Relaxed crystal structures

BaHg2Bi (Fm-3m), relaxed in r2SCAN:
{"group": "Fm-3m", "cell": {"a": 7.944}, "sites": [["Ba", "4a", 0, 0, 0], ["Hg", "8c", 0.25, 0.25, 0.25], ["Bi", "4b", 0.5, 0.5, 0.5]]}

BaHg2Bi (Pnma), relaxed in r2SCAN:
{"group": "Pnma", "cell": {"a": 9.247, "b": 8.522, "c": 6.756}, "sites": [["Ba", "4c", 0.0489, 0.25, 0.1198], ["Hg", "8d", 0.2183, 0.0663, 0.5437], ["Bi", "4c", 0.4199, 0.25, 0.8746]]}

BaHg2Tl (Pnma), no spin, relaxed in r2SCAN:
{"group": "Pnma", "cell": {"a": 9.5, "b": 7.506, "c": 7.123}, "sites": [["Ba", "4c", 0.0139, 0.25, 0.1785], ["Hg", "8d", 0.2132, 0.0407, 0.5569], ["Tl", "4c", 0.4247, 0.25, 0.8183]]}

BaHg2Tl (Fm-3m), no spin, relaxed in r2SCAN:
{"group": "Fm-3m", "cell": {"a": 7.856}, "sites": [["Ba", "4a", 0, 0, 0], ["Hg", "8c", 0.25, 0.25, 0.25], ["Tl", "4b", 0.5, 0.5, 0.5]]}

BaSn2Bi (Cm), relaxed in PBEsol:
{"group": "Cm", "cell": {"a": 12.476, "b": 7.186, "c": 11.846, "beta": 110.25}, "sites": [["Ba", "2a", 0, 0, 0], ["Ba", "2a", 0.154, 0, 0.4683], ["Ba", "2a", 0.4171, 0, 0.2557], ["Ba", "2a", 0.5742, 0, 0.7242], ["Sn", "2a", 0.6909, 0, 0.4952], ["Sn", "2a", 0.8841, 0, 0.2404], ["Sn", "4b", 0.175, 0.2918, 0.2401], ["Sn", "4b", 0.3237, 0.2311, 0.7388], ["Sn", "4b", 0.3969, 0.2914, 0.4928], ["Bi", "2a", 0.0867, 0, 0.7359], ["Bi", "2a", 0.4924, 0, 0.9877], ["Bi", "4b", 0.2474, 0.2519, 0.9913]]}
